Relaxed surfaces of WNi3Pd3Mo2 (Ama2)

Miller indices refer to the conventional cell with roughly a = 13.1 Å, b = 4.6 Å, c = 8.0 Å. A slab's termination, or an adsorbate's site, needn't be the most stable one. Unless it was free, the lattice is the bulk crystal's, which may come from another functional.

A (100) slab (4 Mo, 6 Ni, 6 Pd and 2 W atoms), relaxed in r2SCAN:
18
Lattice="4.6379 0 0 2.319 4.0382 0 0 0 25.5803" pbc="T T F"
Pd 1.724 1.352 7.296
Ni 4.069 2.688 7.465
Mo 6.385 3.977 7.494
Ni 5.571 2.721 9.51
W 3.301 3.998 9.482
Pd 3.271 1.389 9.571
Pd 1.527 1.393 11.684
Ni 3.903 2.73 11.713
Mo 6.153 3.988 11.747
Mo 3.123 3.988 13.833
Pd 3.11 1.393 13.897
Ni 5.373 2.73 13.867
Pd 1.367 1.389 16.009
Ni 3.704 2.721 16.07
W 5.975 3.998 16.099
Ni 5.207 2.688 18.115
Mo 2.891 3.977 18.087
Pd 2.914 1.352 18.284

A (001) slab (12 Mo, 18 Ni, 18 Pd and 6 W atoms), relaxed in r2SCAN with the first 18 atoms held:
54
Lattice="4.6379 0 0 0 12.9808 0 0 0 25.5288" pbc="T T F"
Ni 3.085 1.09 11.409
Ni 1.53 3.245 11.408
Ni 3.085 5.4 11.409
Ni 1.553 7.58 11.409
Ni 3.108 9.736 11.408
Ni 1.553 11.891 11.409
Mo 0.843 1.07 12.677
W 3.778 3.245 12.676
Mo 0.843 5.42 12.677
Mo 3.795 7.561 12.677
W 0.86 9.736 12.676
Mo 3.795 11.911 12.677
Pd 3.142 1.085 14.121
Pd 1.475 3.245 14.117
Pd 3.142 5.405 14.121
Pd 1.496 7.576 14.121
Pd 3.163 9.736 14.117
Pd 1.496 11.895 14.121
Ni 0.706 1.132 7.475
Ni 3.872 3.245 7.486
Ni 0.706 5.359 7.475
Ni 3.932 7.622 7.475
Ni 0.766 9.736 7.486
Ni 3.932 11.849 7.475
Mo 3.171 1.046 8.576
W 1.423 3.245 8.605
Mo 3.171 5.444 8.576
Mo 1.467 7.536 8.576
W 3.215 9.736 8.605
Mo 1.467 11.935 8.576
Pd 0.821 1.087 10.107
Pd 3.781 3.245 10.101
Pd 0.821 5.404 10.107
Pd 3.817 7.577 10.107
Pd 0.857 9.736 10.101
Pd 3.817 11.894 10.107
Ni 0.76 1.094 15.442
Ni 3.837 3.245 15.441
Ni 0.76 5.396 15.442
Ni 3.878 7.585 15.442
Ni 0.801 9.736 15.441
Ni 3.878 11.887 15.442
Mo 3.183 1.05 16.712
W 1.401 3.245 16.706
Mo 3.183 5.44 16.712
Mo 1.455 7.541 16.712
W 3.237 9.736 16.706
Mo 1.455 11.93 16.712
Pd 0.878 1.121 18.22
Pd 3.691 3.245 18.189
Pd 0.878 5.369 18.22
Pd 3.76 7.612 18.22
Pd 0.947 9.736 18.189
Pd 3.76 11.859 18.22

A (010) slab (20 Mo, 30 Ni, 30 Pd and 10 W atoms), relaxed in r2SCAN:
90
Lattice="8.0764 0 0 0 12.9808 0 0 0 24.8028" pbc="T T F"
Pd 2.679 1.111 7.388
Pd 2.679 5.379 7.388
Ni 5.371 1.101 7.537
Ni 5.371 5.39 7.537
Pd 2.669 9.736 7.462
Mo 0.091 1.083 7.638
Mo 0.091 5.408 7.638
Ni 5.36 9.736 7.624
W 0.093 9.736 7.731
Pd 6.728 3.245 7.997
Pd 6.733 7.57 8.008
Pd 6.733 11.901 8.008
Ni 1.331 3.245 8.124
W 4.097 3.245 8.102
Mo 4.094 7.527 8.101
Ni 1.335 7.559 8.137
Ni 1.335 11.912 8.137
Mo 4.094 11.944 8.101
Ni 1.325 1.09 9.7
Ni 1.325 5.4 9.7
Mo 4.081 1.066 9.758
Pd 6.687 1.083 9.776
Mo 4.081 5.425 9.758
Pd 6.687 5.407 9.776
Ni 1.324 9.736 9.762
W 4.088 9.736 9.779
Pd 6.698 9.736 9.836
W 0.048 3.245 10.337
Pd 2.646 3.245 10.41
Ni 5.341 3.245 10.43
Mo 0.051 7.551 10.362
Pd 2.646 7.577 10.432
Mo 0.051 11.92 10.362
Pd 2.646 11.894 10.432
Ni 5.331 7.583 10.459
Ni 5.331 11.888 10.459
Ni 5.342 1.091 12.016
Ni 5.342 5.399 12.016
Mo 0.051 1.067 12.079
Pd 2.641 1.086 12.084
Mo 0.051 5.423 12.079
Pd 2.641 5.404 12.084
W 0.055 9.736 12.118
Pd 2.648 9.736 12.113
Ni 5.337 9.736 12.051
W 4.093 3.245 12.685
Pd 6.686 3.245 12.69
Mo 4.089 7.558 12.724
Pd 6.679 7.577 12.719
Mo 4.089 11.913 12.724
Pd 6.679 11.895 12.719
Ni 1.299 3.245 12.752
Ni 1.304 7.582 12.787
Ni 1.304 11.889 12.787
Ni 1.292 1.093 14.344
Ni 1.292 5.398 14.344
Mo 4.089 1.06 14.441
Pd 6.684 1.087 14.371
Mo 4.089 5.43 14.441
Pd 6.684 5.404 14.371
Ni 1.303 9.736 14.373
Pd 6.684 9.736 14.393
W 4.086 9.736 14.465
W 0.05 3.245 15.024
Pd 2.66 3.245 14.967
Ni 5.362 3.245 15.041
Mo 0.043 7.556 15.045
Pd 2.649 7.573 15.026
Mo 0.043 11.915 15.045
Pd 2.649 11.898 15.026
Ni 5.363 7.58 15.103
Ni 5.363 11.891 15.103
Mo 0.055 1.037 16.702
Ni 5.373 1.069 16.665
Ni 5.373 5.422 16.665
Mo 0.055 5.454 16.702
W 0.059 9.736 16.701
Ni 5.369 9.736 16.679
Pd 2.695 1.08 16.795
Pd 2.695 5.41 16.795
Pd 2.69 9.736 16.806
W 4.131 3.245 17.071
Ni 1.322 3.245 17.179
Mo 4.129 7.573 17.165
Mo 4.129 11.898 17.165
Pd 6.707 3.245 17.341
Ni 1.332 7.591 17.266
Ni 1.332 11.88 17.266
Pd 6.718 7.602 17.415
Pd 6.718 11.869 17.415

A (011) slab (12 Mo, 18 Ni, 18 Pd and 6 W atoms), relaxed in r2SCAN with the first 18 atoms held:
54
Lattice="4.6567 0 0 0 12.9808 0 0 0 25.5553" pbc="T T F"
Pd 0.494 1.085 11.412
Pd 0.494 5.405 11.412
Ni 2.008 7.58 11.44
Pd 0.501 9.736 11.392
Ni 2.008 11.891 11.44
Ni 1.996 3.245 11.459
Mo 2.754 1.07 12.687
Mo 2.754 5.42 12.687
W 2.762 9.736 12.672
Pd 4.331 7.576 12.84
Pd 4.331 11.895 12.84
Pd 4.317 3.245 12.856
Ni 0.462 1.09 14.133
Ni 0.462 5.4 14.133
Mo 1.914 7.561 14.149
Ni 0.472 9.736 14.113
Mo 1.914 11.911 14.149
W 1.905 3.245 14.163
Pd 2.836 1.074 7.398
Pd 2.836 5.417 7.398
Pd 2.835 9.736 7.373
Ni 4.284 7.602 7.613
Ni 4.284 11.869 7.613
Ni 4.243 3.245 7.697
Mo 0.41 1.046 8.701
Mo 0.41 5.444 8.701
W 0.418 9.736 8.696
Pd 1.949 3.245 8.799
Pd 1.984 7.584 8.767
Pd 1.984 11.887 8.767
Ni 2.775 1.09 10.085
W 4.203 3.245 10.149
Ni 2.775 5.401 10.085
Mo 4.226 7.558 10.129
Ni 2.782 9.736 10.072
Mo 4.226 11.914 10.129
Pd 2.843 1.083 15.402
Pd 2.843 5.407 15.402
Pd 2.855 9.736 15.377
Ni 4.341 3.245 15.493
Ni 4.365 7.585 15.481
Ni 4.365 11.887 15.481
W 0.455 9.736 16.732
Mo 0.437 1.057 16.754
Mo 0.437 5.434 16.754
Pd 1.995 3.245 16.905
Pd 2.035 7.575 16.899
Pd 2.035 11.896 16.899
Ni 2.853 1.099 18.021
W 4.25 3.245 18.018
Ni 2.853 5.391 18.021
Ni 2.872 9.736 17.98
Mo 4.285 7.568 18.072
Mo 4.285 11.904 18.072
